Relaxed point defects in TmCuGa (Pnma)

Each is one defect in a periodic cell, named by the atoms that it adds and removes. Nearby atoms may have rearranged, and its site needn't be the most stable one. Unless it was free, the lattice is the bulk crystal's, which may come from another functional.

One Tm vacancy (Cu16Ga16Tm15), relaxed in r2SCAN:
47
Lattice="-6.8577 0 7.3447 6.8577 -8.5625 0 13.7154 -17.1251 14.6894" pbc="T T T"
Ga 5.502 -7.492 0.627
Tm 3.458 -5.375 1.533
Tm 6.902 -9.593 2.178
Ga 2.065 -3.241 3.02
Cu 4.767 -7.492 3.052
Ga 4.774 -9.642 4.289
Cu 2.004 -5.356 4.295
Tm -0.043 -3.225 5.228
Tm 3.462 -7.492 5.791
Cu 5.424 -9.645 6.701
Cu -1.384 -5.356 6.729
Ga 1.376 -5.353 6.728
Ga 12.433 -16.055 7.898
Cu 8.221 -11.769 7.943
Ga 5.499 -11.803 7.977
Cu 1.374 -7.492 7.978
Tm 10.342 -13.916 8.893
Tm 3.485 -9.631 8.893
Tm 13.758 -18.194 9.42
Tm 6.902 -13.954 9.522
Cu 11.746 -16.055 10.384
Cu 4.82 -11.764 10.392
Ga 8.923 -11.744 10.365
Ga 2.074 -7.492 10.405
Ga 11.683 -18.178 11.64
Ga 4.774 -13.905 11.634
Cu 8.958 -13.884 11.609
Cu 2.1 -9.663 11.609
Tm 6.815 -11.76 12.573
Tm 10.18 -16.055 13.111
Tm 3.376 -11.749 13.122
Ga 8.14 -13.998 13.986
Cu 5.424 -13.902 14.046
Ga 1.282 -9.549 13.986
Cu 12.332 -18.191 14.074
Ga 12.356 -20.306 15.322
Cu 15.079 -20.341 15.288
Cu 8.291 -16.055 15.344
Tm 10.316 -18.172 16.223
Tm 13.758 -22.478 16.764
Cu 11.677 -20.345 17.737
Ga 8.888 -16.055 17.775
Ga 11.683 -22.494 18.984
Cu 8.862 -18.191 18.985
Tm 6.822 -16.055 19.944
Tm 10.234 -20.361 20.467
Ga 8.233 -18.194 21.418

One Cu vacancy (Cu15Ga16Tm16), relaxed in r2SCAN:
47
Lattice="-6.8577 0 7.3447 6.8577 -8.5625 0 13.7154 -17.1251 14.6894" pbc="T T T"
Tm 3.463 -5.329 1.576
Tm 6.911 -9.568 2.052
Ga 2.036 -3.212 3.05
Cu 4.836 -7.492 3.053
Ga 4.818 -9.628 4.297
Cu 2.012 -5.359 4.297
Tm -0.063 -3.191 5.231
Tm 3.396 -7.492 5.79
Cu 5.469 -9.63 6.735
Cu -1.35 -5.368 6.747
Ga 1.363 -5.339 6.713
Ga 12.333 -16.055 7.974
Ga 5.493 -11.781 7.981
Cu 8.261 -11.773 7.962
Tm 10.357 -13.887 8.921
Tm 3.499 -9.66 8.921
Tm 6.911 -13.979 9.397
Tm 13.759 -18.186 9.452
Cu 11.672 -16.055 10.4
Cu 4.82 -11.775 10.406
Ga 8.894 -11.772 10.394
Ga 2.123 -7.492 10.393
Ga 4.818 -13.919 11.642
Cu 8.885 -13.912 11.622
Cu 2.027 -9.634 11.622
Ga 11.672 -18.192 11.659
Tm 6.795 -11.793 12.575
Tm -0.027 -7.492 12.554
Tm 10.228 -16.055 13.127
Tm 3.384 -11.773 13.114
Cu 12.365 -18.179 14.092
Cu 5.469 -13.917 14.08
Ga 8.217 -13.915 14.054
Ga 1.36 -9.632 14.054
Ga 19.036 -24.617 15.309
Ga 12.351 -20.328 15.326
Cu 15.118 -20.337 15.307
Cu 8.27 -16.055 15.306
Tm 10.321 -18.218 16.265
Tm 13.759 -22.486 16.796
Ga 8.932 -16.055 17.738
Cu 11.677 -20.335 17.751
Ga 11.672 -22.48 19.003
Cu 8.87 -18.188 18.986
Tm 6.806 -16.055 19.952
Tm 10.241 -20.336 20.459
Ga 8.22 -18.208 21.403

One Ga vacancy (Cu16Ga15Tm16), relaxed in r2SCAN:
47
Lattice="-6.8577 0 7.3447 6.8577 -8.5625 0 13.7154 -17.1251 14.6894" pbc="T T T"
Ga 5.416 -7.492 0.627
Tm 3.429 -5.346 1.572
Tm 6.867 -9.611 2.102
Ga 1.999 -3.223 3.035
Cu 4.78 -7.492 3.069
Ga 4.763 -9.616 4.312
Cu 2.002 -5.346 4.283
Tm -0.059 -3.211 5.248
Tm 3.359 -7.492 5.822
Cu 5.486 -9.661 6.722
Cu -1.409 -5.344 6.727
Ga 1.352 -5.349 6.708
Ga 5.446 -11.776 8.014
Cu 8.203 -11.766 7.965
Cu 1.362 -7.492 7.952
Tm 10.28 -13.914 8.907
Tm 3.422 -9.632 8.907
Tm 13.7 -18.089 9.373
Tm 6.867 -13.935 9.446
Cu 11.594 -16.054 10.432
Cu 4.793 -11.791 10.42
Ga 8.857 -11.761 10.38
Ga 2.018 -7.492 10.377
Ga 11.651 -18.219 11.628
Cu 8.861 -13.905 11.618
Cu 2.004 -9.641 11.618
Ga 4.763 -13.931 11.656
Tm 6.799 -11.773 12.593
Tm -0.066 -7.492 12.614
Tm 10.228 -16.054 13.083
Tm 3.35 -11.761 13.131
Cu 12.307 -18.202 14.072
Cu 5.486 -13.885 14.066
Ga 8.191 -13.926 14.052
Ga 1.334 -9.62 14.052
Cu 15.061 -20.343 15.31
Cu 8.461 -16.054 15.296
Ga 12.303 -20.333 15.358
Tm 10.287 -18.2 16.262
Tm 6.843 -14.02 16.718
Cu 11.65 -20.317 17.765
Ga 8.883 -16.054 17.766
Ga 11.651 -22.453 18.973
Cu 8.86 -18.2 18.972
Tm 6.788 -16.054 19.922
Tm 10.208 -20.348 20.476
Ga 8.21 -18.197 21.397
